Relaxed structures: Fm-3m NaCl(110) on Fd-3m MgAl2O4(100)

3 cells of NaCl(110) on 2 of MgAl2O4(100), with [001] along [011]; the film is strained by +2.7% and −3.2% in the plane and +1.0% along its normal. The learned potential PET-MAD placed the film on the substrate, for up to three pairs of terminations. DFT then relaxed up to 6 Å on each side of the interface, with the rest of the substrate held and the rest of the film rigid, and the same atoms of each slab alone.

The interface (36 Al, 30 Cl, 18 Mg, 30 Na and 72 O atoms), relaxed in r2SCAN+rVV10:
186
Lattice="5.7005 0 0 0 11.401 0 0 0 51.2" pbc="T T F"
O 1.285 3.203 6.522
O 1.285 8.903 6.522
O 4.088 4.568 7.07
O 4.088 10.269 7.07
Al 5.66 3.941 7.155
Al 5.66 9.642 7.155
Mg 2.751 3.095 7.692
Mg 2.751 8.796 7.692
O 5.614 1.124 8.766
Al 4.183 5.614 8.805
O 5.614 6.825 8.766
Al 4.183 11.314 8.805
O 2.785 1.272 8.872
O 0.094 4.374 8.896
O 2.785 6.973 8.872
O 0.094 10.075 8.896
Al 1.347 0.054 9.13
O 2.715 4.439 9.141
Al 1.347 5.754 9.13
O 2.715 10.139 9.141
Mg 0.008 2.702 9.935
Mg 0.008 8.403 9.935
O 4.086 0.012 10.815
O 4.086 5.713 10.815
O 1.56 0.078 10.934
O 1.56 5.779 10.934
Al 2.87 1.448 10.958
Al 2.835 4.282 10.979
Al 2.87 7.149 10.958
Al 2.835 9.983 10.979
O 1.573 2.844 11.081
O 4.125 2.849 11.059
O 1.573 8.545 11.081
O 4.125 8.55 11.059
Mg 5.639 5.698 11.981
Mg 5.639 11.399 11.981
O 2.85 1.578 12.872
O 2.85 4.122 12.872
O 2.85 7.279 12.872
O 2.85 9.823 12.872
Al 1.425 2.85 12.981
Al 4.275 2.85 12.981
Al 1.425 8.551 12.981
Al 4.275 8.551 12.981
O 0 1.578 13.089
O 0 4.122 13.089
O 0 7.279 13.089
O 0 9.823 13.089
Mg 2.85 0 13.988
Mg 2.85 5.7 13.988
O 1.272 2.85 14.888
O 4.429 2.85 14.888
O 1.272 8.551 14.888
O 4.429 8.551 14.888
Al 0 1.425 14.996
Al 0 4.275 14.996
Al 0 7.126 14.996
Al 0 9.976 14.996
O 1.272 0 15.104
O 4.429 0 15.104
O 1.272 5.7 15.104
O 4.429 5.7 15.104
Mg 2.85 2.85 16.004
Mg 2.85 8.551 16.004
O 0 1.272 16.903
O 0 4.429 16.903
O 0 6.972 16.903
O 0 10.129 16.903
Al 1.425 0 17.012
Al 4.275 0 17.012
Al 1.425 5.7 17.012
Al 4.275 5.7 17.012
O 2.85 1.272 17.12
O 2.85 4.429 17.12
O 2.85 6.972 17.12
O 2.85 10.129 17.12
Mg 0 2.85 18.019
Mg 0 8.551 18.019
O 1.578 0 18.919
O 4.122 0 18.919
O 1.578 5.7 18.919
O 4.122 5.7 18.919
Al 2.85 1.425 19.027
Al 2.85 4.275 19.027
Al 2.85 7.126 19.027
Al 2.85 9.976 19.027
O 1.578 2.85 19.135
O 4.122 2.85 19.135
O 1.578 8.551 19.135
O 4.122 8.551 19.135
Mg 5.697 11.398 20.004
Mg 0.003 5.662 20.064
O 2.862 1.563 20.933
O 2.851 7.28 20.94
O 2.835 9.837 20.945
Al 1.445 2.845 21.041
O 2.872 4.122 20.954
Al 1.427 8.54 21.046
Al 4.247 8.554 21.024
O 5.632 1.553 21.13
Al 4.278 2.864 21.072
O 5.682 7.305 21.1
O 5.652 9.821 21.111
O 0.027 4.071 21.18
Mg 2.79 0.013 22.105
Mg 2.969 5.707 22.102
O 1.351 2.732 22.879
Al 5.7 9.968 22.944
Al 0.051 1.393 22.956
Al 5.641 7.091 22.954
O 1.233 8.567 22.973
O 4.416 8.559 22.967
O 4.506 2.793 23.15
O 4.591 5.618 23.118
O 1.32 5.866 23.116
O 1.119 11.355 23.091
Al 0.125 4.24 23.188
O 4.375 11.359 23.425
Mg 2.856 8.419 24.221
Mg 2.76 2.947 24.338
O 1.105 4.171 24.89
Al 1.574 5.828 24.934
Al 3.416 11.371 24.985
O 2.464 1.339 25.315
O 2.827 6.853 25.313
O 2.784 9.868 25.468
Cl 5.605 7.215 25.633
Na 0.908 2.82 26.562
Cl 4.017 3.759 26.63
Cl 4.925 0.191 26.79
Na 2.12 8.108 26.945
Na 1.791 11.373 27.042
Na 4.438 5.716 28.411
Cl 1.58 5.921 28.694
Na 4.254 2.127 28.802
Na 4.637 9.762 28.908
Cl 1.496 1.969 28.96
Cl 1.741 9.668 29.011
Na 1.571 4.04 30.721
Cl 4.423 4.012 30.747
Cl 4.482 7.737 30.673
Cl 4.443 0.199 30.816
Na 1.626 7.668 30.794
Na 1.596 0.18 30.919
Cl 1.598 2.073 32.79
Na 4.448 2.073 32.79
Cl 1.598 5.873 32.79
Na 4.448 5.873 32.79
Cl 1.598 9.674 32.79
Na 4.448 9.674 32.79
Na 1.598 0.173 34.772
Cl 4.448 0.173 34.772
Na 1.598 3.973 34.772
Cl 4.448 3.973 34.772
Na 1.598 7.774 34.772
Cl 4.448 7.774 34.772
Cl 1.598 2.073 36.755
Na 4.448 2.073 36.755
Cl 1.598 5.873 36.755
Na 4.448 5.873 36.755
Cl 1.598 9.674 36.755
Na 4.448 9.674 36.755
Na 1.598 0.173 38.737
Cl 4.448 0.173 38.737
Na 1.598 3.973 38.737
Cl 4.448 3.973 38.737
Na 1.598 7.774 38.737
Cl 4.448 7.774 38.737
Cl 1.598 2.072 40.74
Na 4.444 2.074 40.694
Cl 1.598 5.872 40.74
Na 4.444 5.874 40.694
Cl 1.598 9.673 40.74
Na 4.444 9.675 40.694
Cl 4.449 0.174 42.689
Cl 4.449 3.974 42.689
Cl 4.449 7.774 42.689
Na 1.605 0.175 42.776
Na 1.605 3.975 42.776
Na 1.605 7.776 42.776
Na 4.451 2.071 44.534
Na 4.451 5.872 44.534
Na 4.451 9.672 44.534
Cl 1.601 2.073 44.72
Cl 1.601 5.874 44.72
Cl 1.601 9.674 44.72

The strained slab of Fm-3m NaCl(110) alone (30 Cl and 30 Na atoms), relaxed in r2SCAN+rVV10:
60
Lattice="5.7005 0 0 0 11.401 0 0 0 32" pbc="T T F"
Cl 4.457 0.179 7.044
Cl 4.457 3.979 7.044
Cl 4.457 7.78 7.044
Na 1.604 0.18 7.228
Na 1.604 3.98 7.228
Na 1.604 7.78 7.228
Na 4.457 2.081 8.988
Na 4.457 5.881 8.988
Na 4.457 9.682 8.988
Cl 1.605 2.082 9.074
Cl 1.605 5.882 9.074
Cl 1.605 9.683 9.074
Cl 4.456 0.18 11.025
Cl 4.456 3.98 11.025
Cl 4.456 7.78 11.025
Na 1.606 0.182 11.066
Na 1.606 3.982 11.066
Na 1.606 7.783 11.066
Cl 1.607 2.081 13.026
Na 4.457 2.081 13.026
Cl 1.607 5.881 13.026
Na 4.457 5.881 13.026
Cl 1.607 9.682 13.026
Na 4.457 9.682 13.026
Na 1.607 0.181 15.008
Cl 4.457 0.181 15.008
Na 1.607 3.981 15.008
Cl 4.457 3.981 15.008
Na 1.607 7.781 15.008
Cl 4.457 7.781 15.008
Cl 1.607 2.081 16.991
Na 4.457 2.081 16.991
Cl 1.607 5.881 16.991
Na 4.457 5.881 16.991
Cl 1.607 9.682 16.991
Na 4.457 9.682 16.991
Na 1.607 0.181 18.973
Cl 4.457 0.181 18.973
Na 1.607 3.981 18.973
Cl 4.457 3.981 18.973
Na 1.607 7.781 18.973
Cl 4.457 7.781 18.973
Na 4.452 2.082 20.93
Na 4.452 5.882 20.93
Na 4.452 9.682 20.93
Cl 1.607 2.08 20.976
Cl 1.607 5.88 20.976
Cl 1.607 9.681 20.976
Cl 4.458 0.182 22.925
Cl 4.458 3.982 22.925
Cl 4.458 7.782 22.925
Na 1.614 0.183 23.012
Na 1.614 3.983 23.012
Na 1.614 7.784 23.012
Na 4.459 2.079 24.77
Na 4.459 5.88 24.77
Na 4.459 9.68 24.77
Cl 1.61 2.081 24.956
Cl 1.61 5.882 24.956
Cl 1.61 9.682 24.956
